Relaxed structures: P-6m2 MoP(10-11) on F-43m VFeSb(110)

7 cells of MoP(10-11) on 4 of VFeSb(110), with [10-1-2] along [1-10]; the film is strained by +1.5% and −4.2% in the plane and +0.9% along its normal. The learned potential PET-MAD placed the film on the substrate, for up to three pairs of terminations. DFT then relaxed up to 6 Å on each side of the interface, with the rest of the substrate held and the rest of the film rigid, and the same atoms of each slab alone.

The interface (44 Fe, 42 Mo, 42 P, 44 Sb and 44 V atoms), relaxed in r2SCAN+rVV10:
216
Lattice="-8.1151 0 0 -4.0576 -11.4766 0 0 0 48" pbc="T T F"
Sb -8.116 -8.797 7.182
Sb -4.058 -8.797 7.182
Sb -8.116 -3.059 7.182
Sb -4.058 -3.059 7.182
Fe -10.144 -7.272 7.609
Fe -6.086 -7.272 7.609
V -8.117 -5.889 7.606
V -4.059 -5.889 7.606
Fe -6.086 -1.534 7.609
Fe -2.029 -1.534 7.609
V -8.117 -0.15 7.606
V -4.059 -0.15 7.606
V -10.144 -8.628 9.307
V -6.086 -8.628 9.307
V -6.086 -2.889 9.307
V -2.029 -2.889 9.307
Fe -8.117 -10.125 9.387
Fe -4.059 -10.125 9.387
Fe -8.117 -4.387 9.387
Fe -4.059 -4.387 9.387
Sb -10.146 -5.764 9.519
Sb -6.088 -5.764 9.519
Sb -6.088 -0.026 9.519
Sb -2.03 -0.026 9.519
Sb -8.117 -8.651 11.407
Sb -4.059 -8.651 11.407
Sb -8.117 -2.912 11.407
Sb -4.059 -2.912 11.407
Fe -10.146 -7.209 11.521
Fe -6.089 -7.209 11.521
V -8.114 -5.78 11.503
V -4.057 -5.78 11.503
Fe -6.089 -1.47 11.521
Fe -2.031 -1.47 11.521
V -8.114 -0.042 11.503
V -4.057 -0.042 11.503
Fe -8.115 -10.042 13.483
Fe -4.058 -10.042 13.483
V -10.144 -8.607 13.483
V -6.086 -8.607 13.483
Sb -6.086 -5.738 13.483
Sb -2.029 -5.738 13.483
Fe -8.115 -4.304 13.483
Fe -4.058 -4.304 13.483
V -6.086 -2.869 13.483
V -2.029 -2.869 13.483
Sb -6.086 0 13.483
Sb -2.029 0 13.483
Sb -8.115 -8.607 15.512
Sb -4.058 -8.607 15.512
Fe -10.144 -7.173 15.512
Fe -6.086 -7.173 15.512
V -8.115 -5.738 15.512
V -4.058 -5.738 15.512
Sb -8.115 -2.869 15.512
Sb -4.058 -2.869 15.512
Fe -6.086 -1.435 15.512
Fe -2.029 -1.435 15.512
V -4.058 0 15.512
V 0 0 15.512
Fe -8.115 -10.042 17.541
Fe -4.058 -10.042 17.541
V -10.144 -8.607 17.541
V -6.086 -8.607 17.541
Sb -6.086 -5.738 17.541
Sb -2.029 -5.738 17.541
Fe -8.115 -4.304 17.541
Fe -4.058 -4.304 17.541
V -6.086 -2.869 17.541
V -2.029 -2.869 17.541
Sb -6.086 0 17.541
Sb -2.029 0 17.541
Sb -8.115 -8.607 19.57
Sb -4.058 -8.607 19.57
Fe -10.144 -7.173 19.57
Fe -6.086 -7.173 19.57
V -8.115 -5.738 19.57
V -4.058 -5.738 19.57
Sb -8.115 -2.869 19.57
Sb -4.058 -2.869 19.57
Fe -6.086 -1.435 19.57
Fe -2.029 -1.435 19.57
V -4.058 0 19.57
V 0 0 19.57
Fe -8.115 -10.042 21.599
Fe -4.058 -10.042 21.599
V -10.144 -8.607 21.599
V -6.086 -8.607 21.599
Sb -6.086 -5.738 21.599
Sb -2.029 -5.738 21.599
Fe -8.115 -4.304 21.599
Fe -4.058 -4.304 21.599
V -6.086 -2.869 21.599
V -2.029 -2.869 21.599
Sb -6.086 0 21.599
Sb -2.029 0 21.599
V -8.124 -11.454 23.649
V -4.087 -11.451 23.642
Sb -8.084 -8.589 23.597
Sb -4.044 -8.582 23.613
Fe -10.113 -7.184 23.608
V -8.068 -5.712 23.62
V -4.086 -5.723 23.635
Sb -8.13 -2.832 23.593
Sb -4.079 -2.841 23.601
Fe -6.102 -1.415 23.648
Fe -6.076 -7.137 23.678
Fe -2.05 -1.421 23.675
Sb -10.088 -5.68 25.546
Fe -8.111 -10.006 25.625
Fe -4.136 -10.043 25.601
V -6.073 -8.645 25.65
V -10.05 -8.545 25.611
Fe -4.056 -4.311 25.578
Fe -8.089 -4.225 25.625
V -2.054 -2.861 25.638
V -6.145 -2.845 25.628
Sb -10.169 -11.438 25.667
Sb -6.114 -5.752 25.783
Sb -2.093 -0.037 25.751
Sb -3.888 -8.558 27.525
Fe -9.964 -7.007 27.586
V -3.928 -5.859 27.572
Sb -4.136 -2.966 27.558
V -4.117 -11.338 27.704
Sb -8.032 -8.671 27.688
Sb -8.177 -2.793 27.659
V -8.198 -5.636 27.765
Fe -6.14 -1.335 27.754
V -4.207 -0.06 27.817
Fe -5.954 -7.104 27.986
Fe -2.169 -1.332 27.957
P -6.142 -10.986 29.391
P -2.132 -5.705 29.443
P -6.073 -0.387 29.736
Mo -4.564 -9.223 29.945
Mo -4.489 -5.566 29.926
Mo -8.487 -7.269 29.965
Mo -8.521 -4.129 30.003
Mo -4.469 -2.156 29.986
Mo -8.396 -0.907 30.009
Mo -8.376 -10.396 30.054
P -10.314 -8.878 30.222
P -6.098 -7.333 30.206
P -6.19 -3.907 30.213
P -2.117 -2.428 30.173
Mo -10.836 -10.55 32.004
Mo -2.798 -7.23 31.968
Mo -6.827 -5.625 31.993
Mo -2.783 -3.957 32.025
Mo -6.809 -2.357 32.05
Mo -2.749 -0.708 31.983
Mo -6.801 -8.821 32.068
P -8.472 -10.513 32.421
P -4.445 -8.922 32.373
P -8.579 -7.246 32.374
P -4.474 -5.587 32.352
P -8.556 -3.981 32.415
P -4.468 -2.32 32.406
P -0.404 -0.7 32.377
Mo -5.072 -10.537 34.118
Mo -9.131 -8.891 34.138
Mo -5.071 -7.237 34.114
Mo -9.144 -5.619 34.122
Mo -5.07 -3.986 34.136
Mo -1.016 -2.322 34.134
Mo -5.077 -0.69 34.124
P -10.851 -10.528 34.47
P -6.787 -8.878 34.495
P -2.746 -7.257 34.461
P -6.803 -5.613 34.474
P -2.737 -3.964 34.476
P -6.791 -2.34 34.486
P -2.738 -0.693 34.469
Mo -7.372 -10.527 36.227
Mo -3.315 -8.888 36.227
Mo -7.372 -7.248 36.227
Mo -3.315 -5.609 36.227
Mo -7.372 -3.969 36.227
Mo -3.315 -2.33 36.227
Mo -7.372 -0.69 36.227
P -5.038 -10.526 36.597
P -9.096 -8.886 36.597
P -5.038 -7.247 36.597
P -9.096 -5.607 36.597
P -5.038 -3.968 36.597
P -0.981 -2.328 36.597
P -5.038 -0.689 36.597
Mo -9.688 -10.527 38.328
Mo -5.63 -8.887 38.328
Mo -9.688 -7.248 38.328
Mo -5.63 -5.609 38.328
Mo -1.573 -3.969 38.328
Mo -5.63 -2.329 38.328
Mo -1.573 -0.69 38.328
P -7.362 -10.526 38.712
P -3.305 -8.886 38.712
P -7.362 -7.247 38.712
P -3.305 -5.607 38.712
P -7.362 -3.968 38.712
P -3.305 -2.328 38.712
P -7.362 -0.689 38.712
Mo -3.931 -10.526 40.339
Mo -7.989 -8.886 40.339
Mo -3.931 -7.247 40.339
Mo -7.989 -5.607 40.339
Mo -3.931 -3.968 40.339
Mo -7.989 -2.328 40.339
Mo -3.931 -0.689 40.339
P -9.702 -10.527 40.877
P -5.644 -8.887 40.877
P -9.702 -7.248 40.877
P -5.644 -5.608 40.877
P -1.587 -3.969 40.877
P -5.644 -2.329 40.877
P -1.587 -0.69 40.877

The strained slab of P-6m2 MoP(10-11) alone (42 Mo and 42 P atoms), relaxed in r2SCAN+rVV10:
84
Lattice="-8.1151 0 0 -4.0576 -11.4766 0 0 0 24" pbc="T T F"
Mo -8.534 -10.523 6.575
Mo -4.476 -8.884 6.575
Mo -8.534 -7.244 6.575
Mo -4.476 -5.605 6.575
Mo -8.534 -3.965 6.575
Mo -4.477 -2.326 6.575
Mo -0.419 -0.686 6.575
P -6.159 -10.524 6.663
P -10.216 -8.884 6.663
P -6.159 -7.245 6.663
P -2.101 -5.605 6.663
P -6.159 -3.966 6.663
P -2.101 -2.326 6.663
P -6.159 -0.686 6.663
Mo -10.899 -10.527 8.566
Mo -6.842 -8.887 8.566
Mo -2.784 -7.248 8.566
Mo -6.842 -5.608 8.566
Mo -2.784 -3.969 8.566
Mo -6.842 -2.329 8.566
Mo -2.784 -0.69 8.566
P -8.552 -10.524 8.918
P -4.494 -8.884 8.918
P -8.552 -7.245 8.918
P -4.494 -5.605 8.918
P -8.552 -3.966 8.918
P -4.494 -2.326 8.918
P -0.437 -0.687 8.918
Mo -5.106 -10.52 10.663
Mo -9.164 -8.88 10.663
Mo -5.106 -7.24 10.663
Mo -9.164 -5.601 10.663
Mo -5.106 -3.962 10.663
Mo -1.049 -2.322 10.663
Mo -5.106 -0.682 10.663
P -10.883 -10.52 11.017
P -6.825 -8.881 11.017
P -2.768 -7.241 11.017
P -6.825 -5.602 11.017
P -2.768 -3.962 11.017
P -6.825 -2.323 11.017
P -2.768 -0.683 11.017
Mo -7.414 -10.52 12.766
Mo -3.357 -8.88 12.766
Mo -7.414 -7.241 12.766
Mo -3.357 -5.601 12.766
Mo -7.414 -3.962 12.766
Mo -3.357 -2.322 12.766
Mo -7.414 -0.683 12.766
P -5.08 -10.518 13.136
P -9.138 -8.879 13.136
P -5.08 -7.239 13.136
P -9.138 -5.6 13.136
P -5.08 -3.96 13.136
P -1.023 -2.321 13.136
P -5.08 -0.681 13.136
Mo -9.73 -10.519 14.867
Mo -5.672 -8.88 14.867
Mo -9.73 -7.24 14.867
Mo -5.672 -5.601 14.867
Mo -1.615 -3.961 14.867
Mo -5.672 -2.322 14.867
Mo -1.615 -0.682 14.867
P -7.404 -10.518 15.251
P -3.347 -8.879 15.251
P -7.404 -7.239 15.251
P -3.347 -5.6 15.251
P -7.404 -3.96 15.251
P -3.347 -2.321 15.251
P -7.404 -0.681 15.251
Mo -3.973 -10.518 16.878
Mo -8.031 -8.879 16.878
Mo -3.973 -7.239 16.878
Mo -8.031 -5.6 16.878
Mo -3.973 -3.96 16.878
Mo -8.031 -2.321 16.878
Mo -3.973 -0.681 16.878
P -9.744 -10.519 17.416
P -5.686 -8.88 17.416
P -9.744 -7.24 17.416
P -5.686 -5.601 17.416
P -1.629 -3.961 17.416
P -5.686 -2.322 17.416
P -1.629 -0.682 17.416
